Relaxed surfaces of BaIn2P2 (P63/mmc)

Miller indices refer to the conventional cell with roughly a = 4.2 Å, c = 18.4 Å. A slab's termination, or an adsorbate's site, needn't be the most stable one. Unless it was free, the lattice is the bulk crystal's, which may come from another functional.

A (10-10) slab with S added as an adsorbate (Ba8In16P16S), relaxed in r2SCAN+rVV10 with the first 28 atoms held:
41
Lattice="8.3528 0 0 0 18.349 0 0 0 24.2394" pbc="T T F"
In 2.088 12.38 7.299
In 6.265 12.38 7.299
In 2.088 15.143 7.299
In 6.265 15.143 7.299
P 0 11.007 7.64
P 4.176 11.007 7.64
P 0 16.516 7.64
P 4.176 16.516 7.64
Ba 2.088 0.264 8.969
Ba 6.265 0.264 8.969
Ba 2.088 8.911 8.969
Ba 6.265 8.911 8.969
In 0 12.315 10.195
In 4.176 12.315 10.195
In 0 15.209 10.195
In 4.176 15.209 10.195
P 0 2.009 10.506
P 4.176 2.009 10.506
P 0 7.166 10.506
P 4.176 7.166 10.506
P 2.088 11.183 11.234
P 6.265 11.183 11.234
P 2.088 16.34 11.234
P 6.265 16.34 11.234
In 2.088 3.14 11.544
In 6.265 3.14 11.544
In 2.088 6.034 11.544
In 6.265 6.034 11.544
Ba 0 9.44 12.745
Ba 8.351 18.078 12.743
Ba 4.174 9.448 12.761
Ba 4.175 18.071 12.759
P 2.104 1.836 14.062
P 6.242 1.841 14.059
P 2.105 7.327 14.063
P 6.242 7.325 14.054
In 4.17 3.194 14.595
In 4.171 5.969 14.592
In 8.35 2.851 14.916
In 8.349 6.314 14.914
S 0 4.582 16.592
